Relaxed crystal structures

NaCa3OsO6 (R-3c), relaxed in r2SCAN:
{"group": "R-3c", "cell": {"a": 9.254, "c": 11.158}, "sites": [["Na", "6a", 0, 0, 0.25], ["Ca", "18e", 0.353, 0, 0.25], ["Os", "6b", 0, 0, 0], ["O", "36f", 0.0319, 0.1892, 0.3997]]}

KCa3OsO6 (R-3c), relaxed in r2SCAN:
{"group": "R-3c", "cell": {"a": 9.192, "c": 12.014}, "sites": [["K", "6a", 0, 0, 0.25], ["Ca", "18e", 0.3608, 0, 0.25], ["Os", "6b", 0, 0, 0], ["O", "36f", 0.0376, 0.1965, 0.4095]]}

Ca3AgOsO6 (R-3c), relaxed in r2SCAN:
{"group": "R-3c", "cell": {"a": 9.229, "c": 11.517}, "sites": [["Ag", "6a", 0, 0, 0.25], ["Ca", "18e", 0.3503, 0, 0.25], ["Os", "6b", 0, 0, 0], ["O", "36f", 0.0337, 0.193, 0.4049]]}

Ca3AuRuO6 (R-3c), relaxed in r2SCAN:
{"group": "R-3c", "cell": {"a": 9.142, "c": 11.688}, "sites": [["Au", "6a", 0, 0, 0.25], ["Ca", "18e", 0.353, 0, 0.25], ["Ru", "6b", 0, 0, 0], ["O", "36f", 0.0312, 0.1921, 0.4059]]}

Ca3FeIrO6 (R-3c), relaxed in r2SCAN:
{"group": "R-3c", "cell": {"a": 9.139, "c": 10.901}, "sites": [["Fe", "6a", 0, 0, 0.25], ["Ca", "18e", 0.3678, 0, 0.25], ["Ir", "6b", 0, 0, 0], ["O", "36f", 0.0192, 0.178, 0.3785]]}

Ca3AgRuO6 (C2/c), relaxed in r2SCAN:
{"group": "C2/c", "cell": {"a": 9.748, "b": 9.036, "c": 6.524, "beta": 93.15}, "sites": [["Ca", "4e", 0, 0.799, 0.25], ["Ag", "4e", 0, 0.1197, 0.25], ["Ca", "8f", 0.1659, 0.5792, 0.9017], ["Ru", "4c", 0.25, 0.25, 0], ["O", "8f", 0.2122, 0.7093, 0.2065], ["O", "8f", 0.0777, 0.6417, 0.5529], ["O", "8f", 0.1452, 0.9341, 0.4739]]}

Ca3AgRuO6 (C2), relaxed in r2SCAN:
{"group": "C2", "cell": {"a": 5.468, "b": 10.204, "c": 5.741, "beta": 107.01}, "sites": [["Ru", "2a", 0, 0, 0], ["Ca", "2a", 0, 0.3316, 0], ["Ca", "2a", 0, 0.6791, 0], ["Ca", "2b", 0, 0.5006, 0.5], ["Ag", "2b", 0, 0.1682, 0.5], ["O", "4c", 0.753, 0.0062, 0.1947], ["O", "4c", 0.21, 0.1416, 0.2137], ["O", "4c", 0.2138, 0.8669, 0.2074]]}
